Relaxed structures from a DFT study of HF adsorbed on bare InAs(110)

They can include metastable forms and reference structures, such as a clean host or a free molecule. Learned potentials proposed many of the starting structures, and made any amorphous part.

A slab (As30FHIn30), relaxed in r2SCAN+rVV10 with the first 24 atoms held:
62
Lattice="12.9027 0 0 0 12.1648 0 0 0 26" pbc="T T F"
As 2.15 1.718 5.001
As 6.451 1.719 5
As 10.752 1.718 5.001
As 2.151 7.801 5
As 6.451 7.801 5
As 10.752 7.801 5
In 0 0.429 5.724
In 4.301 0.43 5.723
In 8.601 0.43 5.723
In 0 6.512 5.723
In 4.301 6.512 5.723
In 8.602 6.512 5.723
In 2.15 3.001 7.326
In 6.451 3 7.326
In 10.753 3.001 7.326
In 2.151 9.083 7.326
In 6.451 9.083 7.326
In 10.752 9.083 7.326
As 0 4.536 7.421
As 4.301 4.535 7.42
As 8.602 4.535 7.42
As 0 10.617 7.421
As 4.301 10.618 7.421
As 8.602 10.618 7.421
In 12.895 0.02 9.548
As 2.155 7.599 9.536
In 4.299 0.004 9.564
In 8.596 0.005 9.564
As 2.151 1.56 9.567
As 6.445 1.563 9.572
As 10.743 1.56 9.569
In 4.317 6.068 9.568
In 8.611 6.061 9.575
In 12.894 6.066 9.569
As 6.463 7.622 9.563
As 10.751 7.623 9.56
As 8.623 4.518 11.726
As 12.901 4.52 11.715
As 4.289 4.557 11.736
In 2.137 9.094 11.717
As 4.296 10.62 11.705
As 8.602 10.623 11.704
As 12.898 10.618 11.652
In 2.153 2.988 11.823
In 6.45 3.015 11.818
In 6.451 9.096 11.782
In 10.751 9.091 11.783
In 10.771 2.953 11.85
In 4.317 0.432 13.41
In 8.631 0.42 13.424
In 8.586 6.515 13.397
In 12.84 6.51 13.384
In 4.31 6.557 13.413
In 0.07 0.28 13.51
As 2.17 1.709 14.134
As 6.473 1.71 14.129
As 2.096 7.816 14.055
As 6.454 7.838 14.13
As 10.724 7.826 14.124
As 10.811 1.642 14.159
H 1.143 9.789 14.85
F 0.674 10.58 15.122
